Relaxed structures from a DFT study of CH2N adsorbed on Al-terminated Al3Ti(110)

They can include metastable forms and reference structures, such as a clean host or a free molecule. Learned potentials proposed many of the starting structures, and made any amorphous part.

A slab (Al66CH2NTi18), relaxed in rev-vdW-DF2 with the first 48 atoms held:
88
Lattice="10.842 0 0 -2.7105 12.9145 0 0 0 25" pbc="T T F"
Al 1.355 2.152 6
Al 4.066 2.152 6
Al 6.776 2.152 6
Al 9.487 2.152 6
Al -1.355 6.457 6
Al 1.355 6.457 6
Al 4.066 6.457 6
Al 6.776 6.457 6
Al -1.355 10.762 6
Al 1.355 10.762 6
Al 4.066 10.762 6
Al 6.776 10.762 6
Al 0 0 7.355
Ti 2.711 0 7.355
Al 5.421 0 7.355
Ti 8.132 0 7.355
Ti 0 4.305 7.355
Al 2.71 4.305 7.355
Ti 5.421 4.305 7.355
Al 8.132 4.305 7.355
Al 0 8.61 7.355
Ti 2.711 8.61 7.355
Al 5.421 8.61 7.355
Ti 8.131 8.61 7.355
Al 1.355 2.152 8.71
Al 4.066 2.152 8.71
Al 6.776 2.152 8.71
Al 9.487 2.152 8.71
Al -1.355 6.457 8.71
Al 1.355 6.457 8.71
Al 4.066 6.457 8.71
Al 6.776 6.457 8.71
Al -1.355 10.762 8.71
Al 1.355 10.762 8.71
Al 4.066 10.762 8.71
Al 6.776 10.762 8.71
Ti 0 0 10.066
Al 2.711 0 10.066
Ti 5.421 0 10.066
Al 8.132 0 10.066
Al 0 4.305 10.066
Ti 2.71 4.305 10.066
Al 5.421 4.305 10.066
Ti 8.132 4.305 10.066
Ti 0 8.61 10.066
Al 2.711 8.61 10.066
Ti 5.421 8.61 10.066
Al 8.131 8.61 10.066
Al 1.354 2.155 11.408
Al 4.066 2.154 11.408
Al 6.776 2.15 11.406
Al 9.488 2.152 11.407
Al -1.352 6.457 11.408
Al 1.36 6.465 11.423
Al 4.059 6.464 11.423
Al 6.772 6.456 11.409
Al -1.351 10.759 11.41
Al 1.357 10.76 11.385
Al 4.063 10.761 11.386
Al 6.771 10.759 11.412
Ti 2.708 0.006 12.796
Ti 8.134 -0.001 12.789
Ti -0.003 4.304 12.78
Ti 5.421 4.307 12.782
Ti 8.129 8.62 12.757
Al 2.71 4.298 12.912
Al -0.032 8.608 12.894
Ti 2.709 8.58 12.913
Al 5.45 8.611 12.895
Al -0.001 0.003 12.98
Al 8.129 4.305 12.969
Al 2.712 12.911 12.991
Al 1.335 10.746 14.004
Al 4.09 10.751 14.003
Al 1.353 2.155 14.063
Al 4.069 2.154 14.064
Al 6.774 2.157 14.059
Al 9.486 2.157 14.06
Al 1.215 6.363 14.093
Al 4.201 6.371 14.096
Al 6.817 6.492 14.065
Al 9.442 6.49 14.065
Al -1.362 10.761 14.064
Al 6.786 10.761 14.066
N 2.705 7.304 14.759
C 2.692 8.546 15.369
H 1.769 8.828 15.896
H 3.602 8.844 15.907

A slab (Al66CH2NTi18), relaxed in rev-vdW-DF2 with the first 48 atoms held:
88
Lattice="10.842 0 0 -2.7105 12.9145 0 0 0 25" pbc="T T F"
Al 1.355 2.152 6
Al 4.066 2.152 6
Al 6.776 2.152 6
Al 9.487 2.152 6
Al -1.355 6.457 6
Al 1.355 6.457 6
Al 4.066 6.457 6
Al 6.776 6.457 6
Al -1.355 10.762 6
Al 1.355 10.762 6
Al 4.066 10.762 6
Al 6.776 10.762 6
Al 0 0 7.355
Ti 2.711 0 7.355
Al 5.421 0 7.355
Ti 8.132 0 7.355
Ti 0 4.305 7.355
Al 2.71 4.305 7.355
Ti 5.421 4.305 7.355
Al 8.132 4.305 7.355
Al 0 8.61 7.355
Ti 2.711 8.61 7.355
Al 5.421 8.61 7.355
Ti 8.131 8.61 7.355
Al 1.355 2.152 8.71
Al 4.066 2.152 8.71
Al 6.776 2.152 8.71
Al 9.487 2.152 8.71
Al -1.355 6.457 8.71
Al 1.355 6.457 8.71
Al 4.066 6.457 8.71
Al 6.776 6.457 8.71
Al -1.355 10.762 8.71
Al 1.355 10.762 8.71
Al 4.066 10.762 8.71
Al 6.776 10.762 8.71
Ti 0 0 10.066
Al 2.711 0 10.066
Ti 5.421 0 10.066
Al 8.132 0 10.066
Al 0 4.305 10.066
Ti 2.71 4.305 10.066
Al 5.421 4.305 10.066
Ti 8.132 4.305 10.066
Ti 0 8.61 10.066
Al 2.711 8.61 10.066
Ti 5.421 8.61 10.066
Al 8.131 8.61 10.066
Al 4.066 2.148 11.408
Al 6.773 2.144 11.406
Al 1.355 2.156 11.412
Al 9.485 2.151 11.406
Al -1.352 6.461 11.383
Al 1.347 6.455 11.435
Al 4.071 6.471 11.407
Al 6.78 6.451 11.401
Al -1.35 10.754 11.412
Al 1.354 10.768 11.405
Al 4.068 10.769 11.404
Al 6.773 10.758 11.408
Ti 2.704 0.001 12.789
Ti -0.007 4.306 12.769
Ti 5.425 4.298 12.78
Ti 8.124 8.622 12.764
Ti 5.416 12.913 12.784
Al 2.7 4.29 12.931
Ti 2.715 8.537 12.939
Al -0.025 8.607 12.935
Al 5.45 8.643 12.875
Al 5.417 0 12.963
Al 10.836 0.015 12.967
Al 8.126 4.285 12.957
Al 9.415 6.485 14.02
Al 4.065 2.142 14.066
Al 6.775 2.149 14.063
Al 1.344 2.152 14.072
Al 9.486 2.162 14.061
Al 4.222 6.335 14.059
Al 6.817 6.486 14.051
Al -1.364 10.782 14.068
Al 1.339 10.771 14.062
Al 4.07 10.786 14.064
Al 6.77 10.781 14.066
Al 1.183 6.295 14.236
N 2.826 7.445 14.636
C 2.076 7.234 15.825
H 1.514 8.104 16.193
H 2.535 6.621 16.611

A slab (Al66CH2NTi18), relaxed in rev-vdW-DF2 with the first 48 atoms held:
88
Lattice="10.842 0 0 -2.7105 12.9145 0 0 0 25" pbc="T T F"
Al 1.355 2.152 6
Al 4.066 2.152 6
Al 6.776 2.152 6
Al 9.487 2.152 6
Al -1.355 6.457 6
Al 1.355 6.457 6
Al 4.066 6.457 6
Al 6.776 6.457 6
Al -1.355 10.762 6
Al 1.355 10.762 6
Al 4.066 10.762 6
Al 6.776 10.762 6
Al 0 0 7.355
Ti 2.711 0 7.355
Al 5.421 0 7.355
Ti 8.132 0 7.355
Ti 0 4.305 7.355
Al 2.71 4.305 7.355
Ti 5.421 4.305 7.355
Al 8.132 4.305 7.355
Al 0 8.61 7.355
Ti 2.711 8.61 7.355
Al 5.421 8.61 7.355
Ti 8.131 8.61 7.355
Al 1.355 2.152 8.71
Al 4.066 2.152 8.71
Al 6.776 2.152 8.71
Al 9.487 2.152 8.71
Al -1.355 6.457 8.71
Al 1.355 6.457 8.71
Al 4.066 6.457 8.71
Al 6.776 6.457 8.71
Al -1.355 10.762 8.71
Al 1.355 10.762 8.71
Al 4.066 10.762 8.71
Al 6.776 10.762 8.71
Ti 0 0 10.066
Al 2.711 0 10.066
Ti 5.421 0 10.066
Al 8.132 0 10.066
Al 0 4.305 10.066
Ti 2.71 4.305 10.066
Al 5.421 4.305 10.066
Ti 8.132 4.305 10.066
Ti 0 8.61 10.066
Al 2.711 8.61 10.066
Ti 5.421 8.61 10.066
Al 8.131 8.61 10.066
Al 1.353 2.155 11.386
Al 4.061 2.155 11.411
Al 6.781 2.155 11.411
Al 9.488 2.153 11.386
Al 1.35 6.449 11.423
Al -1.349 6.45 11.423
Al 4.062 6.458 11.408
Al 6.78 6.458 11.409
Al -1.355 10.76 11.408
Al 1.356 10.759 11.408
Al 4.065 10.762 11.407
Al 6.777 10.764 11.406
Ti 8.129 0 12.789
Ti 5.422 4.294 12.757
Ti 2.712 8.609 12.78
Ti 8.13 8.608 12.782
Ti 0.002 12.908 12.796
Ti 0.001 4.334 12.914
Al 2.741 4.306 12.895
Al 8.102 4.303 12.895
Al 0 8.616 12.912
Al -0.002 0.003 12.992
Al 5.422 8.609 12.969
Al 2.711 12.911 12.98
Al 1.377 2.167 14.003
Al 9.463 2.163 14.003
Al 4.073 2.153 14.064
Al 6.767 2.153 14.066
Al 4.109 6.425 14.065
Al 6.734 6.423 14.064
Al 1.494 6.549 14.095
Al 9.349 6.546 14.095
Al -1.359 10.76 14.064
Al 1.357 10.759 14.063
Al 4.066 10.757 14.06
Al 6.778 10.757 14.059
N 0.001 5.612 14.76
C 0.005 4.37 15.371
H 0.923 4.082 15.902
H 9.932 4.078 15.903
